Relaxed structures from a DFT study of these cases:
- P in place of one Al atom in the top plane of the Al-terminated γ-TiAl(110) surface; indices of the four-atom cell
- P in place of one Al atom 2.7 Å below the Al-terminated γ-TiAl(110) surface; indices of the four-atom cell
- P in place of one Al atom 5.5 Å below the Al-terminated γ-TiAl(110) surface; indices of the four-atom cell

They can include metastable forms, forms that only their symmetry keeps from distorting, and reference structures, such as a clean host or a free molecule. Many lattices were held, and may come from another functional. Learned potentials proposed many of the starting structures, and made any amorphous part.

A slab (29 Al, 1 P and 24 Ti atoms), relaxed in rev-vdW-DF2 with the first 18 atoms held:
54
Lattice="8.5959 0 0 -2.7507 7.9604 0 0 0 24.7" pbc="T T F"
Al 4.298 0 5.5
Al -0.459 1.327 5.5
Al 3.381 2.654 5.5
Al -1.375 3.98 5.5
Al 2.464 5.307 5.5
Al -2.292 6.634 5.5
Ti 1.92 0.663 6.904
Ti 5.759 1.99 6.904
Ti 1.003 3.317 6.904
Ti 4.842 4.644 6.904
Ti 0.086 5.97 6.904
Ti 3.925 7.297 6.904
Al 4.298 0 8.307
Al -0.459 1.327 8.307
Al 3.381 2.654 8.307
Al -1.375 3.98 8.307
Al 2.464 5.307 8.307
Al -2.292 6.634 8.307
Ti 1.913 0.661 9.729
Ti 5.766 1.992 9.729
Ti 0.994 3.313 9.729
Ti 4.852 4.647 9.729
Ti 0.077 5.967 9.729
Ti 3.934 7.301 9.729
Al 4.299 0.001 11.116
Al -0.458 1.326 11.123
Al 3.381 2.651 11.116
Al -1.374 3.981 11.123
Al 2.464 5.307 11.089
Al 6.303 6.632 11.123
Ti 1.907 0.657 12.503
Ti 5.772 1.996 12.503
Ti 0.995 3.314 12.519
Ti 4.843 4.643 12.513
Ti 0.086 5.97 12.513
Ti 3.934 7.299 12.52
Al 2.464 5.306 13.841
Al 4.296 0.011 13.899
Al 3.383 2.643 13.899
Al 7.212 3.982 13.948
Al -2.282 6.632 13.948
Al -0.458 1.326 13.95
Ti 1.972 0.685 15.364
Ti 5.708 1.968 15.363
Ti 1.028 3.355 15.371
Ti 4.78 4.657 15.355
Ti 0.151 5.957 15.356
Ti 3.899 7.257 15.371
P 2.465 5.305 16.322
Al 3.378 2.662 16.648
Al 7.181 3.981 16.645
Al -2.251 6.63 16.644
Al 1.55 7.954 16.649
Al -0.458 1.325 16.652

A slab (29 Al, 1 P and 24 Ti atoms), relaxed in rev-vdW-DF2 with the first 18 atoms held:
54
Lattice="8.5959 0 0 -2.7507 7.9604 0 0 0 24.7" pbc="T T F"
Al 4.298 0 5.5
Al -0.459 1.327 5.5
Al 3.381 2.654 5.5
Al -1.375 3.98 5.5
Al 2.464 5.307 5.5
Al -2.292 6.634 5.5
Ti 1.92 0.663 6.904
Ti 5.759 1.99 6.904
Ti 1.003 3.317 6.904
Ti 4.842 4.644 6.904
Ti 0.086 5.97 6.904
Ti 3.925 7.297 6.904
Al 4.298 0 8.307
Al -0.459 1.327 8.307
Al 3.381 2.654 8.307
Al -1.375 3.98 8.307
Al 2.464 5.307 8.307
Al -2.292 6.634 8.307
Ti 1.913 0.664 9.737
Ti 5.764 1.995 9.741
Ti 0.998 3.313 9.741
Ti 4.849 4.644 9.738
Ti 0.079 5.969 9.722
Ti 3.932 7.299 9.722
Al 3.38 2.655 11.043
Al -0.462 1.336 11.134
Al -1.372 3.973 11.135
Al 2.462 5.316 11.094
Al -2.292 6.634 11.128
Al 1.548 7.954 11.093
Ti 1.975 0.708 12.507
Ti 5.673 1.987 12.511
Ti 1.089 3.323 12.513
Ti 4.785 4.601 12.508
Ti 0.103 5.976 12.486
Ti 3.908 7.295 12.486
Al 8.124 1.338 13.884
P 3.38 2.656 13.947
Al -1.364 3.974 13.884
Al 2.452 5.356 13.897
Al -2.293 6.637 13.884
Al 1.557 7.916 13.896
Ti 1.967 0.701 15.276
Ti 5.675 1.981 15.276
Ti 1.081 3.334 15.279
Ti 4.794 4.617 15.278
Ti 0.087 5.971 15.302
Ti 3.92 7.303 15.302
Al -0.465 1.353 16.57
Al 3.379 2.658 16.645
Al 7.221 3.962 16.57
Al 2.462 5.329 16.624
Al -2.293 6.64 16.584
Al 1.546 7.945 16.623

A slab (29 Al, 1 P and 24 Ti atoms), relaxed in rev-vdW-DF2 with the first 18 atoms held:
54
Lattice="8.5959 0 0 -2.7507 7.9604 0 0 0 24.7" pbc="T T F"
Al 4.298 0 5.5
Al -0.459 1.327 5.5
Al 3.381 2.654 5.5
Al -1.375 3.98 5.5
Al 2.464 5.307 5.5
Al -2.292 6.634 5.5
Ti 1.92 0.663 6.904
Ti 5.759 1.99 6.904
Ti 1.003 3.317 6.904
Ti 4.842 4.644 6.904
Ti 0.086 5.97 6.904
Ti 3.925 7.297 6.904
Al 4.298 0 8.307
Al -0.459 1.327 8.307
Al 3.381 2.654 8.307
Al -1.375 3.98 8.307
Al 2.464 5.307 8.307
Al -2.292 6.634 8.307
Ti 1.961 0.7 9.732
Ti 5.696 1.992 9.733
Ti 1.067 3.317 9.735
Ti 4.799 4.608 9.734
Ti 0.096 5.974 9.717
Ti 3.914 7.295 9.716
Al 8.123 1.337 11.094
P 3.379 2.658 11.091
Al -1.365 3.978 11.094
Al 2.451 5.35 11.093
Al 6.301 6.637 11.094
Al 1.558 7.926 11.092
Ti 1.972 0.716 12.455
Ti 5.673 1.995 12.452
Ti 1.081 3.327 12.454
Ti 4.785 4.608 12.457
Ti 0.1 5.982 12.471
Ti 3.905 7.3 12.471
Al 4.294 0.003 13.896
Al 8.129 1.344 13.855
Al -1.376 3.983 13.855
Al 2.458 5.324 13.896
Al -2.297 6.644 13.86
Al 3.377 2.663 13.951
Ti 1.914 0.677 15.29
Ti 5.751 2.003 15.285
Ti 1 3.327 15.286
Ti 4.838 4.653 15.29
Ti 0.077 5.981 15.3
Ti 3.924 7.31 15.3
Al 4.29 0.016 16.621
Al 8.131 1.342 16.595
Al 3.376 2.666 16.647
Al 7.215 3.99 16.595
Al 2.461 5.317 16.622
Al 6.298 6.646 16.599
